Relaxed point defects in YAl2N3 (Cmc21)

Each is one defect in a periodic cell, named by the atoms that it adds and removes. Nearby atoms may have rearranged, and its site needn't be the most stable one. Unless it was free, the lattice is the bulk crystal's, which may come from another functional.

Be in place of one Al atom (Al63BeN96Y32, charge -1), loosely relaxed in r2SCAN:
192
Lattice="-10.1261 0 -10.2523 10.1261 0 -10.2523 -10.1261 -11.4745 0" pbc="T T T"
N -8.103 -9.374 -19.863
Be -8.197 -9.499 -18.116
Al -6.845 -6.709 -18.062
Al -1.774 -3.812 -18.067
Y -5.071 -3.997 -17.936
Y 0.008 -1.096 -17.933
N -10.191 -10.286 -17.84
N -5.049 -7.38 -17.799
N -7.079 -10.662 -17.391
N -8.11 -7.888 -17.375
N -7.036 -4.96 -17.367
N -3.094 -4.942 -17.372
N -1.97 -2.074 -17.377
Al -13.415 -10.531 -15.5
Al -6.86 -10.522 -15.535
Y -10.081 -10.317 -15.486
Al -8.315 -7.685 -15.524
Al -6.846 -4.794 -15.502
Al -3.283 -4.782 -15.503
Al -1.773 -1.911 -15.511
Al 1.774 -1.916 -15.509
Y -5.062 -7.496 -15.381
Y -0.001 -4.643 -15.361
Y -5.065 -1.761 -15.373
N -5.071 -9.818 -15.235
N -10.113 -6.99 -15.244
N -5.066 -4.083 -15.224
N 0.002 -1.186 -15.244
N -12.077 -9.411 -14.823
N -8.141 -9.396 -14.78
N -7.026 -6.529 -14.803
N -3.096 -6.52 -14.812
N -8.176 -3.672 -14.812
N -1.957 -3.653 -14.81
N 1.957 -3.657 -14.806
N -3.103 -0.796 -14.809
N 3.092 -0.787 -14.81
Al -11.89 -9.56 -12.954
Al -8.349 -9.56 -12.932
Al -1.782 -9.549 -12.923
Al -6.836 -6.688 -12.938
Al -3.289 -6.676 -12.943
Al -8.362 -3.824 -12.943
Al -1.768 -3.815 -12.936
Al 1.765 -3.817 -12.934
Al -6.843 -0.953 -12.931
Al 3.278 -0.95 -12.943
Al -3.282 -0.949 -12.941
Y -15.194 -9.717 -12.783
Y -5.082 -9.718 -12.82
Y -10.109 -6.874 -12.817
Y 0.012 -6.878 -12.785
Y -5.071 -3.973 -12.803
Y 0 -1.066 -12.838
N -5.06 -7.391 -12.66
N -10.128 -4.551 -12.658
N -0.001 -4.55 -12.654
N -5.061 -1.654 -12.656
N 5.057 -1.657 -12.665
N -10.122 -10.24 -12.625
N -13.214 -10.684 -12.251
N -3.115 -10.684 -12.255
N -12.086 -7.818 -12.253
N -3.103 -4.935 -12.25
N -1.949 -2.071 -12.252
N -17.162 -10.693 -12.232
N -7.037 -10.696 -12.233
N -8.143 -7.823 -12.231
N -1.978 -7.806 -12.248
N -7.034 -4.95 -12.245
N 3.099 -4.94 -12.249
N -8.166 -2.087 -12.247
N 1.949 -2.074 -12.249
Al -16.973 -10.52 -10.353
Al -13.405 -10.527 -10.377
Al -6.846 -10.534 -10.37
Al -3.292 -10.53 -10.385
Al -11.899 -7.66 -10.383
Al -8.341 -7.663 -10.369
Al -1.787 -7.663 -10.381
Al 1.807 -7.679 -10.357
Al -13.407 -4.784 -10.382
Al -6.843 -4.79 -10.377
Al -3.288 -4.781 -10.38
Al 3.285 -4.784 -10.38
Al -8.351 -1.925 -10.375
Al -1.764 -1.919 -10.38
Al 1.762 -1.921 -10.379
Y -10.128 -10.358 -10.235
Y -15.188 -7.499 -10.227
Y -5.055 -7.504 -10.243
Y -0.001 -4.666 -10.21
Y -10.128 -4.641 -10.245
Y 5.054 -1.758 -10.242
Y -5.064 -1.748 -10.233
Y 0.048 -10.313 -10.093
N -15.179 -9.828 -10.111
N -5.074 -9.827 -10.097
N -10.12 -6.963 -10.093
N 0.007 -6.993 -10.109
N -5.067 -4.076 -10.099
N 5.065 -4.079 -10.104
N -10.124 -1.205 -10.107
N 0 -1.201 -10.083
N -12.094 -9.39 -9.68
N -8.156 -9.399 -9.667
N -2.003 -9.385 -9.688
N -13.213 -6.521 -9.688
N -7.023 -6.529 -9.678
N -3.095 -6.516 -9.686
N 3.102 -6.512 -9.68
N -12.088 -3.655 -9.685
N -8.167 -3.666 -9.682
N -1.961 -3.659 -9.688
N 1.96 -3.66 -9.684
N -7.032 -0.798 -9.686
N -3.086 -0.791 -9.684
N 3.085 -0.797 -9.674
N 7.019 -0.795 -9.686
Al -8.353 -9.559 -7.801
Al -1.819 -9.573 -7.819
Al -11.919 -9.547 -7.811
Al -13.404 -6.681 -7.817
Al -6.835 -6.686 -7.809
Al -3.28 -6.68 -7.815
Al -8.354 -3.819 -7.811
Al -1.772 -3.828 -7.817
Al 1.767 -3.836 -7.814
Al 3.273 -0.965 -7.807
Al 6.828 -0.953 -7.817
Al -6.861 -0.919 -7.812
Al -3.284 -0.943 -7.814
Y -15.251 -9.715 -7.68
Y -5.088 -9.714 -7.68
Y 0.05 -6.976 -7.686
Y -10.12 -6.858 -7.676
Y -5.072 -3.97 -7.679
Y -0.001 -1.095 -7.673
N -0.002 -4.583 -7.556
N -10.135 -10.248 -7.524
N -5.06 -7.389 -7.533
N -10.128 -4.536 -7.53
N 5.051 -1.676 -7.54
N -5.066 -1.646 -7.542
N -13.241 -10.678 -7.127
N -7.044 -10.703 -7.104
N -3.15 -10.691 -7.119
N -12.089 -7.809 -7.114
N -8.148 -7.822 -7.11
N -1.983 -7.828 -7.12
N -7.034 -4.95 -7.115
N -3.107 -4.939 -7.122
N -8.152 -2.088 -7.119
N -1.958 -2.082 -7.12
N 1.95 -2.095 -7.111
Al -13.422 -10.524 -5.259
Al -1.778 -7.669 -5.259
Al -3.284 -4.786 -5.254
Al -6.844 -10.535 -5.235
Al -11.905 -7.66 -5.244
Al -8.342 -7.664 -5.241
Al -6.844 -4.787 -5.247
Al -1.769 -1.921 -5.245
Al 1.762 -1.926 -5.238
Y -10.133 -10.354 -5.1
Y -5.055 -7.499 -5.11
Y 0 -4.669 -5.148
Y -5.073 -1.747 -5.127
N -5.069 -9.819 -4.955
N -10.122 -6.966 -4.966
N -5.064 -4.078 -4.973
N -0.003 -1.197 -4.954
N -7.025 -6.527 -4.551
N -3.086 -6.525 -4.558
N -1.952 -3.666 -4.565
N -3.102 -0.793 -4.564
N -12.106 -9.395 -4.549
N -8.156 -9.399 -4.542
N 3.094 -0.802 -4.549
Al -8.349 -9.554 -2.669
Al -6.83 -6.682 -2.681
Al -3.276 -6.682 -2.687
Al -1.765 -3.817 -2.695
Al -3.29 -0.949 -2.694
Y -5.059 -3.976 -2.556
Y 0 -1.059 -2.497
N -10.129 -10.224 -2.389
N -5.052 -7.386 -2.405
N -8.131 -7.82 -1.979
N -3.092 -4.942 -1.998
N -1.964 -2.076 -1.999
Al -1.775 -1.914 -0.124
